Relaxed structures: Hf3Au on amorphous HfO2

The learned potential PET-MAD made the oxide and the electrode by melting and quenching. DFT then relaxed the atoms toward forces of 0.1 eV/Å.

A periodic stack of oxide and electrode (Au15Hf85O84), relaxed in r2SCAN:
184
Lattice="10.5 0 0 0 10.5 0 0 0 25.8526" pbc="T T T"
O 9.506 10.365 0.031
O 3.626 3.564 0.129
O 1.516 5.737 0.213
Hf 2.853 1.652 0.332
O 8.326 3.279 0.46
Hf 5.428 10.151 0.521
Hf 6.364 2.767 0.612
O 1.097 8.31 0.696
Hf 5.796 6.759 0.785
O 4.155 8.534 0.824
O 6.925 8.687 0.836
O 9.674 5.426 1.013
O 3.922 6.032 1.058
O 4.669 1.45 1.418
Hf 10.423 3.51 1.425
O 2.172 0.15 1.732
Hf 0.009 9.882 1.728
O 1.962 2.732 1.829
Hf 0.412 6.73 1.937
O 7.151 5.907 1.996
O 10.277 1.547 2.138
O 9.421 8.143 2.141
Hf 3.341 4.403 2.159
O 5.355 3.738 2.294
O 1.177 4.801 2.674
O 5.709 10.111 2.671
O 2.217 7.546 2.829
Hf 7.466 8.721 2.816
O 7.141 2.187 2.877
Hf 3.778 8.951 2.942
O 8.553 10.348 2.939
O 5.456 7.653 3.028
O 9.107 3.831 3.159
Hf 7.048 4.345 3.405
Hf 1.85 1.353 3.452
Hf 5.204 1.668 3.538
Hf 8.968 1.633 3.807
O 3.383 2.797 3.84
O 0.685 10.117 3.802
O 3.842 5.49 3.902
O 3.586 0.267 4.044
O 0.107 6.515 4.076
O 0.426 2.393 4.511
Hf 0.075 4.425 4.593
Hf 2.194 6.696 4.688
O 7.005 5.747 4.81
O 3.639 8.209 4.802
O 7.391 8.257 4.775
O 5.709 3.425 4.859
Hf 5.428 7.177 5.132
O 6.016 0.862 5.312
O 1.856 4.748 5.415
O 9.158 0.508 5.56
Hf 3.793 4.068 5.589
Hf 0.278 9.566 5.766
Hf 8.38 6.708 6.049
O 9.771 5.266 6.204
O 1.402 7.814 6.19
Hf 7.351 10.012 6.234
O 1.937 0.089 6.301
O 4.108 6.045 6.347
O 5.478 8.966 6.255
Hf 3.992 0.027 6.434
O 3.992 2.126 6.502
O 9.131 8.559 6.52
Hf 6.288 2.495 6.722
O 6.623 6.868 7.113
Hf 9.249 1.685 7.436
Hf 2.319 7.765 8.088
Hf 10.157 5.361 8.216
Hf 1.357 0.245 8.342
Hf 5.717 8.395 8.329
Hf 4.435 5.376 8.424
Hf 3.555 2.597 8.558
Hf 9.334 8.835 8.657
Hf 7.534 6.032 8.956
Hf 7.081 0.526 9.11
Au 0.693 2.803 9.271
Au 6.136 3.418 9.37
Hf 3.853 10.231 9.525
Hf 1.815 5.308 9.956
Hf 8.707 3.464 10.29
Hf 4.006 7.231 10.592
Hf 1.296 8.813 10.687
Hf 9.633 0.457 10.811
Hf 7.405 8.535 10.913
Hf 9.593 6.373 11.111
Hf 2.215 1.345 11.416
Hf 6.406 5.597 11.628
Hf 5.358 1.945 11.657
Hf 3.697 4.261 11.754
Hf 4.759 9.577 12.173
Au 1.826 6.719 12.531
Hf 0.544 3.905 12.76
Hf 7.561 0.413 12.943
Au 8.364 3.044 13.007
Hf 9.685 8.696 13.062
Au 6.786 8.241 13.662
Hf 2.305 9.457 13.76
Hf 4.419 6.863 13.898
Hf 0.05 1.042 13.974
Hf 8.154 5.833 13.969
Hf 3.156 1.894 14.093
Hf 5.671 4.004 14.06
Au 2.633 4.686 14.568
Hf 0.437 6.54 14.97
Hf 5.074 10.034 15.174
Hf 7.347 1.896 15.491
Hf 9.824 3.864 15.659
Hf 8.098 9.499 15.763
Au 0.36 9.116 15.876
Au 3.058 7.969 16.312
Au 4.71 2.352 16.429
Au 1.677 2.751 16.45
Au 4.537 5.535 16.466
Au 9.77 1.201 16.713
Au 8.592 6.382 16.701
Hf 2.502 0.187 16.852
Hf 6.787 4.331 17.071
Hf 6.113 7.626 17.335
Hf 2.064 5.151 17.617
Hf 6.014 0.368 17.82
Au 0.498 7.261 17.993
Au 8.507 9.758 18.387
O 2.393 0.691 18.896
O 6.982 4.526 19.055
Hf 1.041 2.244 19.279
O 6.624 7.536 19.341
O 1.735 4.231 19.501
Hf 8.267 6.192 19.482
O 5.277 10.239 19.632
O 9.877 1.793 20.129
O 9.56 4.784 20.32
O 4.472 2.871 20.431
Hf 3.72 0.784 20.493
Hf 0.741 6.084 20.556
Hf 6.107 4.025 20.773
Hf 6.721 9.106 20.783
O 9.463 7.169 20.867
O 8.765 9.791 20.907
O 2.856 5.985 20.998
O 2.098 2.076 21.052
O 7.23 5.721 21.308
O 7.56 2.962 21.488
Hf 2.908 3.949 21.471
O 2.98 9.619 21.475
Hf 8.662 1.207 21.581
O 6.628 0.47 21.723
O 1.168 7.737 21.766
O 5.212 7.863 21.818
O 0.845 4.652 22.153
Hf 3.174 7.605 22.204
Hf 9.915 8.662 22.212
Hf 9.022 4.386 22.266
O 4.854 4.734 22.29
O 4.176 1.057 22.533
O 7.676 8.281 22.602
O 0.405 0.046 22.803
O 9.6 2.549 22.945
Hf 6.493 6.72 23.047
Hf 2.586 0.029 23.325
O 2.826 3.584 23.498
O 8.337 0.376 23.608
Hf 5.932 0.84 23.615
O 7.404 4.868 23.553
O 2.538 6.256 23.815
O 2.868 8.712 23.998
O 9.773 5.211 24.055
O 9.735 8.281 24.109
Hf 1.226 4.73 24.246
Hf 4.613 4.431 24.336
Hf 10.132 1.196 24.392
O 5.746 2.739 24.388
O 6.049 9.475 24.38
O 4.973 6.531 24.491
Hf 8.093 9.097 24.823
O 1.556 0.813 24.902
O 4.086 0.512 24.956
O 7.436 7.024 25.028
O 0.462 3.045 25.366
Hf 8.24 5.186 25.441
Hf 2.699 7.356 25.617
O 6.837 0.926 25.762
O 6.148 4.761 25.831

A periodic stack of oxide and electrode (Au15Hf85O84), relaxed in r2SCAN:
184
Lattice="10.5 0 0 0 10.5 0 0 0 25.7937" pbc="T T T"
Hf 0.949 3.869 0.035
Hf 7.451 3.9 0.002
O 8.763 0.243 0.239
Hf 1.276 0.45 0.338
O 3.021 7.394 0.45
O 0.568 9.062 0.516
Hf 4.549 5.654 0.567
O 7.129 8.771 0.557
O 6.702 5.551 0.819
O 9.256 7.306 1.031
Hf 4.005 2.484 1.1
O 5.577 0.907 1.155
Hf 0.99 7.282 1.364
O 2.062 2.997 1.602
Hf 4.18 8.96 1.668
O 2.708 10.375 1.728
Hf 9.245 1.589 1.792
O 7.649 2.899 1.782
O 10.137 3.64 1.949
O 5.156 7.179 1.902
Hf 7.311 7.201 1.876
O 4.441 4.325 2.046
O 0.446 0.67 2.247
O 8.029 0.196 2.864
O 1.213 5.871 2.854
O 2.66 8.145 2.968
O 4.325 2.06 3.128
Hf 6.175 1.05 3.163
O 8.339 5.919 3.219
O 0.123 8.236 3.202
Hf 1.13 3.72 3.363
O 4.935 9.805 3.368
Hf 1.41 9.876 3.484
Hf 8.347 3.936 3.695
O 7.092 8.133 3.694
O 9.328 2.177 3.882
O 6.587 2.901 4.062
Hf 4.798 3.893 4.05
O 2.842 4.518 4.176
Hf 3.041 6.551 4.231
Hf 10.197 6.581 4.373
O 5.143 5.903 4.478
O 10.152 4.542 4.576
Hf 8.31 9.531 4.631
O 1.333 2.228 4.712
O 10.295 10.271 4.762
O 6.575 0.195 5.036
O 2.696 10.449 4.979
O 1.395 6.629 5.441
Hf 6.899 6.729 5.366
O 8.836 7.637 5.395
Hf 4.561 9.594 5.38
O 7.63 4.821 5.532
Hf 10.085 1.545 5.675
O 3.519 7.835 5.741
O 4.368 3.216 5.905
Hf 2.858 1.822 6.109
O 5.998 8.364 6.257
O 8.406 2.35 6.478
O 8.523 10.216 6.631
O 4.671 0.717 6.651
Hf 6.839 0.955 7.086
O 0.946 1.851 7.188
Hf 2.358 6.75 7.316
Hf 8.175 4.138 7.375
Hf 4.584 4.177 7.708
Au 0.026 5.38 8.287
Hf 5.705 8.064 8.315
Au 7.971 6.691 8.355
Hf 8.696 9.391 8.551
Hf 1.022 0.327 8.681
Hf 4.022 1.181 8.777
Hf 1.911 3.432 8.775
Au 0.733 8.103 8.992
Au 6.463 2.76 9.181
Au 4.094 6.2 9.451
Hf 6.209 10.482 9.97
Hf 8.918 1.397 10.153
Hf 3.141 9.179 10.251
Hf 6.955 5.132 10.37
Au 10.256 3.707 10.656
Hf 9.609 6.623 10.706
Hf 1.913 1.435 11.146
Hf 4.205 3.802 11.072
Hf 2.146 6.47 11.321
Hf 5.272 7.633 11.639
Hf 0.215 9.497 11.605
Hf 6.787 2.462 12.183
Hf 7.612 10.003 12.323
Hf 4.588 0.21 12.759
Hf 1.633 3.841 12.816
Au 8.037 7.193 12.807
Hf 9.02 4.504 12.962
Hf 9.577 1.585 13.175
Hf 6.071 5.114 13.259
Hf 2.66 8.679 13.325
Hf 3.504 5.995 13.998
Hf 0.505 6.584 13.993
Hf 1.716 0.911 14.056
Hf 4.325 2.793 14.34
Hf 9.327 9.073 14.467
Hf 5.89 8.268 14.681
Hf 6.827 0.472 15.08
Hf 7.429 3.313 15.149
Hf 0.082 3.759 15.472
Hf 8.204 6.228 15.527
Hf 3.874 10.325 15.738
Au 9.644 0.981 15.904
Au 5.407 5.403 16.029
Au 2.772 7.707 16.166
Au 2.389 4.861 16.364
Au 2.373 2.107 16.497
Hf 1.069 9.793 16.769
Hf 0.257 6.699 17.149
Hf 8.52 8.901 17.468
Au 8.83 4.222 17.562
Hf 7.782 1.644 17.742
Hf 4.822 3.13 17.683
Au 5.772 10.16 17.715
Hf 4.959 7.628 17.809
Au 7.447 6.499 18.237
O 1.311 10.365 18.76
O 3.923 1.936 19.204
O 3.839 4.622 19.173
Hf 1.873 4.652 19.178
O 0.577 6.415 19.309
O 9.138 9.253 19.413
Hf 0.651 8.555 19.545
O 6.095 3.375 19.579
O 7.887 1.414 19.753
O 1.332 2.822 19.783
O 4.572 7.314 19.823
Hf 2.337 1.088 20.023
Hf 5.676 1.209 20.068
Hf 5.505 5.309 20.062
O 9.701 4.153 20.285
Hf 9.14 6.174 20.612
Hf 7.98 3.155 20.789
O 2.182 9.089 20.918
Hf 4.407 8.936 21.015
O 6.305 9.887 21.012
Hf 8.225 9.338 21.22
O 3.971 0.519 21.317
O 7.316 5.082 21.257
O 10.212 7.925 21.293
O 2.03 4.792 21.373
O 7.706 7.468 21.638
O 6.497 2.176 21.825
Hf 0.536 3.451 21.797
O 1.638 1.581 21.978
O 4.823 5.387 21.998
O 9.734 10.341 22.128
O 9.248 2.514 22.398
O 9.905 5.391 22.374
O 5.088 8.084 22.695
Hf 0.814 9.089 22.717
Hf 6.494 6.335 22.988
O 3.874 3.048 23.07
Hf 3.005 4.998 23.184
Hf 3.17 1.132 23.303
O 2.342 6.897 23.335
Hf 5.801 2.799 23.543
O 2.735 9.608 23.488
O 1.195 3.89 23.721
O 6.897 4.488 23.826
O 5.146 0.864 23.933
Hf 9.224 1.068 23.883
O 7.912 9.922 23.862
O 10.331 7.978 24.031
O 0.492 0.074 24.209
Hf 9.751 5.999 24.208
O 7.988 6.923 24.323
Hf 3.726 8.005 24.268
O 4.912 6.287 24.46
O 7.428 1.976 24.716
O 9.306 4.298 25.211
Hf 6.434 0.01 25.296
O 2.824 1.527 25.297
O 2.981 4.586 25.422
Hf 9.035 8.782 25.466
O 4.739 9.289 25.526
O 5.351 3.398 25.623
O 10.442 2.006 25.699
O 0.69 5.895 25.751

A periodic stack of oxide and electrode (Au15Hf85O84), relaxed in r2SCAN:
184
Lattice="10.5 0 0 0 10.5 0 0 0 25.8975" pbc="T T T"
Hf 2.804 4.7 0.143
Hf 8.189 9.476 0.138
Hf 5.409 1.705 0.159
Hf 2.977 9.188 0.157
Hf 8.095 4.687 0.322
O 1.69 0.401 0.69
Hf 5.215 6.986 0.679
O 9.558 8.076 0.737
O 4.208 0.246 0.959
O 6.564 8.639 1.009
O 6.915 0.773 1.214
O 1.358 5.607 1.42
O 6.875 5.893 1.415
O 1.443 8.29 1.494
O 10.321 2.334 1.816
O 4.969 2.71 1.804
O 2.429 3.234 1.813
O 9.473 5.092 1.781
O 3.976 5.623 1.835
O 4.072 8.286 1.869
O 9.118 10.242 1.924
O 7.697 3.44 2.149
Hf 5.663 9.955 2.461
Hf 2.443 1.031 2.552
Hf 8.337 1.59 2.566
Hf 0.518 4.083 2.721
Hf 2.576 6.963 2.661
Hf 10.189 8.649 2.663
Hf 4.148 3.96 3.008
O 1.111 10.191 3.233
Hf 7.838 5.306 3.278
O 8.805 7.16 3.383
O 3.955 0.083 3.518
O 6.909 0.754 3.721
O 5.692 5.056 3.816
O 2.217 4.91 3.888
O 1.6 2.202 4.047
O 0.924 7.32 3.953
O 5.85 8.782 3.987
O 9.473 4.203 4.226
O 9.352 1.516 4.474
O 3.456 7.273 4.615
O 9.454 9.381 4.588
O 4.177 2.907 4.727
Hf 0.504 0.283 5.125
Hf 4.224 9.228 5.19
O 7.424 6.097 5.278
Hf 8.838 7.486 5.402
Hf 7.835 0.172 5.5
Hf 5.303 5.958 5.618
Hf 1.655 6.304 5.678
O 2.468 10.291 5.666
Hf 2.406 3.196 5.75
Hf 9.696 3.018 6.032
O 5.669 0.108 6.087
O 7.526 2.218 6.127
O 0.791 4.431 6.136
Hf 5.506 2.272 6.182
O 5.358 7.822 6.323
O 0.901 1.907 6.444
O 3.334 5.132 6.365
O 7.888 8.859 6.53
O 10.327 6.874 6.581
O 5.841 4.326 6.686
O 3.544 2.097 7.171
Hf 2.12 0.382 7.639
Hf 6.091 9.009 7.753
Hf 9.551 9.686 8.034
Hf 7.8 1.885 8.281
Hf 3.15 5.418 8.573
Hf 6.361 4.569 8.668
Hf 0.122 6.405 8.692
Hf 4.654 1.906 9.072
Hf 2.538 8.229 9.148
Au 7.933 7.367 9.547
Au 9.102 3.991 9.566
Hf 10.061 1.321 10.131
Hf 7.541 10.131 10.064
Hf 5.11 7.028 10.244
Au 4.751 9.885 10.151
Au 1.99 0.263 10.423
Hf 1.655 3.402 10.6
Hf 4.513 4.158 10.983
Hf 10.419 8.778 10.965
Hf 6.833 2.262 11.243
Hf 2.169 6.272 11.323
Au 9.81 6.185 11.518
Hf 7.242 5.279 11.725
Hf 3.784 1.551 12.117
Au 8.674 0.285 12.421
Hf 6.803 8.416 12.403
Hf 9.761 3.486 12.587
Hf 3.283 8.982 12.555
Au 4.849 6.284 13.103
Hf 0.83 0.916 13.23
Hf 2.511 3.874 13.579
Au 5.835 0.308 13.686
Hf 5.603 3.302 13.703
Hf 0.315 6.307 14.052
Hf 7.963 6.711 14.525
Au 1.564 8.96 14.748
Hf 9.083 9.256 14.713
Hf 8.15 1.429 14.874
Au 8.299 4.129 14.9
Hf 3.251 1.119 15.13
Hf 5.343 8.332 15.103
Hf 2.991 6.509 15.292
Hf 0.413 2.993 15.372
Hf 5.769 5.157 15.811
Au 5.55 2.167 16.368
Hf 0.349 0.389 16.734
Au 0.79 5.293 16.792
Hf 3.173 3.89 17.089
Au 7.415 7.701 17.149
Hf 10.392 7.977 17.097
Hf 2.926 9.128 17.2
Au 5.515 10.085 17.152
Au 8.408 2.326 17.416
Hf 8.547 5.337 17.677
Hf 4.748 6.719 17.781
Hf 8.13 10.075 18.35
Hf 0.382 2.991 18.487
Hf 6.194 3.622 18.585
O 0.942 1.034 18.733
O 2.413 3.174 18.952
O 0.325 7.726 19.071
O 2.765 9.735 19.297
Hf 0.62 9.664 19.598
O 9.17 5.712 19.732
Hf 2.885 1.349 19.792
O 4.781 0.653 19.87
Hf 4.677 9.05 19.912
O 6.867 9.023 20.032
O 4.721 3.408 20.075
O 5.066 6.939 20.159
Hf 7.193 6.883 20.162
O 9.191 10.305 20.229
O 7.155 2.613 20.298
O 10.123 2.951 20.366
Hf 3.867 5.218 20.489
O 1.98 5.729 20.684
Hf 8.409 4.096 20.784
Hf 0.271 6.672 20.793
O 1.438 0.516 21.195
Hf 5.567 1.929 21.294
O 8.761 7.71 21.407
O 0.875 8.473 21.556
O 3.546 1.912 21.845
O 7.3 5.536 21.79
Hf 7.941 9.555 21.806
Hf 10.381 1.679 21.909
O 6.204 0.134 22.033
O 3.767 9.108 21.977
O 4.419 4.994 22.374
O 9.969 5.673 22.433
O 1.198 3.12 22.608
O 8.808 0.662 22.697
O 9.024 3.178 22.711
O 6.544 8.133 22.731
Hf 1.936 9.549 22.856
O 6.325 2.771 22.972
Hf 8.275 6.774 23.323
Hf 5.222 9.474 23.47
Hf 2.671 2.054 23.639
O 0.945 0.795 23.718
Hf 0.108 4.35 23.869
Hf 5.534 4.462 23.864
O 3.409 0.102 24.132
Hf 7.942 1.979 24.069
O 8.557 8.612 24.152
O 7.047 5.663 24.524
O 6.373 0.404 24.613
O 1.59 5.539 24.611
O 1.566 8.51 24.591
O 4.124 2.965 24.778
O 9.52 5.9 24.96
O 4.623 8.348 25.069
O 1.502 3.071 25.16
O 9.39 3.236 25.165
O 9.044 0.734 25.348
O 4.553 5.465 25.316
O 6.797 3.176 25.425
Hf 0.682 7.03 25.805
Hf 0.262 1.6 25.888
